Relaxed crystal structures

Tl2GeTe3 (P21/c), relaxed in r2SCAN+rVV10:
{"group": "P2_1/a", "cell": {"a": 8.389, "b": 8.59, "c": 11.252, "beta": 105.71}, "sites": [["Tl", "4e", 0.0605, 0.9841, 0.1618], ["Tl", "4e", 0.2177, 0.0438, 0.4822], ["Ge", "4e", 0.0661, 0.498, 0.1647], ["Te", "4e", 0.164, 0.6648, 0.9975], ["Te", "4e", 0.2978, 0.3131, 0.2846], ["Te", "4e", 0.9487, 0.6658, 0.3157]]}

Tl3GeTe3 (R-3), relaxed in r2SCAN+rVV10:
{"group": "R-3", "cell": {"a": 14.621, "c": 7.555}, "sites": [["Tl", "18f", 0.2812, 0.2171, 0.8569], ["Ge", "6c", 0, 0, 0.1642], ["Te", "18f", 0.1848, 0.1506, 0.2615]]}

Tl3GeTe3 (R-3), relaxed in optB88-vdW:
{"group": "R-3", "cell": {"a": 11.512, "c": 13.41}, "sites": [["Tl", "18f", 0.4465, 0.1598, 0.002], ["Ge", "6c", 0, 0, 0.0921], ["Te", "18f", 0.1977, 0.959, 0.1465]]}

Tl3GeTe3 (R-3), relaxed in r2SCAN+rVV10:
{"group": "R-3", "cell": {"a": 11.344, "c": 13.305}, "sites": [["Tl", "18f", 0.4493, 0.1614, 0.0016], ["Ge", "6c", 0, 0, 0.0913], ["Te", "18f", 0.1982, 0.9597, 0.1447]]}

Tl3GeTe3 (R-3), relaxed in optB88-vdW:
{"group": "R-3", "cell": {"a": 9.33, "c": 21.571}, "sites": [["Tl", "18f", 0.4312, 0.0937, 0.9346], ["Ge", "6c", 0, 0, 0.0573], ["Te", "18f", 0.3021, 0.0656, 0.0871]]}

Tl3GeTe3 (R-3), relaxed in r2SCAN+rVV10:
{"group": "R-3", "cell": {"a": 9.271, "c": 20.196}, "sites": [["Tl", "18f", 0.338, 0.8933, 0.9283], ["Ge", "6c", 0, 0, 0.0603], ["Te", "18f", 0.2201, 0.9219, 0.0968]]}
